Relaxed structures: Fm-3m HoTe(100) on F-43m ZnTe(100)

2 cells of HoTe(100) on 2 of ZnTe(100), with [010] along [001]; the film is strained by −0.1% and −0.1% in the plane and +0.3% along its normal. The learned potential PET-MAD placed the film on the substrate, for up to three pairs of terminations. DFT then relaxed up to 6 Å on each side of the interface, with the rest of the substrate held and the rest of the film rigid, and the same atoms of each slab alone.

The interface (8 Ho, 20 Te and 12 Zn atoms), relaxed in r2SCAN+rVV10:
40
Lattice="4.303 4.303 0 -4.303 4.303 0 0 0 43.2" pbc="T T F"
Zn -0.003 0.005 7.589
Te 0.002 2.439 7.637
Te 0.004 6.177 7.633
Zn -2.15 2.154 9.228
Zn -2.147 6.455 9.226
Te -2.165 4.304 10.764
Te 2.165 4.303 10.764
Zn 0 0 12.289
Zn 0 4.303 12.289
Te 0 2.151 13.81
Te 0 6.455 13.81
Zn -2.151 2.151 15.331
Zn 2.151 2.151 15.331
Te -2.151 4.303 16.853
Te 2.151 4.303 16.853
Zn 0 0 18.374
Zn 0 4.303 18.374
Te -0.004 2.161 19.892
Te -0.001 6.445 19.892
Zn 2.149 2.15 21.417
Zn 2.148 6.454 21.422
Te -2.378 4.305 22.942
Te 2.369 4.299 22.942
Zn -0.005 4.301 23.844
Te -0.017 2.129 25.761
Te 0.007 6.474 25.76
Ho -2.16 4.317 26.128
Ho 2.15 4.286 26.128
Ho 0.015 2.183 28.779
Ho -0.03 6.423 28.779
Te -2.176 4.285 29.21
Te 2.161 4.32 29.21
Te -0.007 2.15 31.907
Te -0.007 6.453 31.907
Ho -2.159 4.298 32.454
Ho 2.144 4.298 32.454
Ho -0.007 2.152 34.868
Ho -0.008 6.455 34.868
Te -2.159 4.303 35.559
Te 2.144 4.303 35.559

The strained slab of Fm-3m HoTe(100) alone (8 Ho and 8 Te atoms), relaxed in r2SCAN+rVV10:
16
Lattice="4.303 4.303 0 -4.303 4.303 0 0 0 23.04" pbc="T T F"
Te -0.001 2.147 6.503
Te -0.015 6.457 6.503
Ho -2.156 4.295 7.252
Ho 2.139 4.31 7.251
Ho -0.017 2.156 9.587
Ho 0 6.449 9.587
Te -2.164 4.31 10.24
Te 2.147 4.295 10.24
Te -0.013 2.156 12.887
Te -0.013 6.459 12.887
Ho -2.165 4.304 13.433
Ho 2.138 4.304 13.433
Ho -0.013 2.158 15.847
Ho -0.013 6.461 15.847
Te -2.165 4.309 16.539
Te 2.138 4.309 16.539

The interface (8 Ho, 20 Te and 12 Zn atoms), relaxed in r2SCAN+rVV10:
40
Lattice="4.303 4.303 0 -4.303 4.303 0 0 0 44.8" pbc="T T F"
Te 0.006 6.438 6.726
Zn -1.569 6.461 8.653
Zn 1.576 6.464 8.658
Te -2.152 4.312 10.049
Te 2.153 4.307 10.047
Zn 0 0.021 11.587
Zn 0.001 4.281 11.585
Te 0 2.151 13.099
Te 0 6.455 13.099
Zn -2.151 2.151 14.62
Zn 2.151 2.151 14.62
Te -2.151 4.303 16.141
Te 2.151 4.303 16.141
Zn 0 0 17.663
Zn 0 4.303 17.663
Te 0 2.151 19.184
Te 0 6.455 19.184
Zn -2.133 6.453 20.719
Zn 2.142 6.453 20.692
Te -2.208 4.282 22.252
Te 2.093 4.32 22.252
Zn -0.089 0.412 23.694
Zn -0.089 3.885 23.698
Te 0.457 2.147 25.436
Te -2.125 4.268 28.059
Te 2.163 4.329 28.06
Ho 0.031 2.138 28.597
Ho -0.008 6.457 28.71
Ho -2.146 4.33 31.106
Ho 2.179 4.261 31.106
Te -0.012 2.153 31.658
Te 0.047 6.437 31.699
Te -2.138 4.296 34.352
Te 2.165 4.296 34.352
Ho 0.014 2.142 34.898
Ho 0.013 6.445 34.898
Ho -2.138 4.298 37.312
Ho 2.165 4.298 37.312
Te 0.014 2.146 38.004
Te 0.014 6.449 38.004
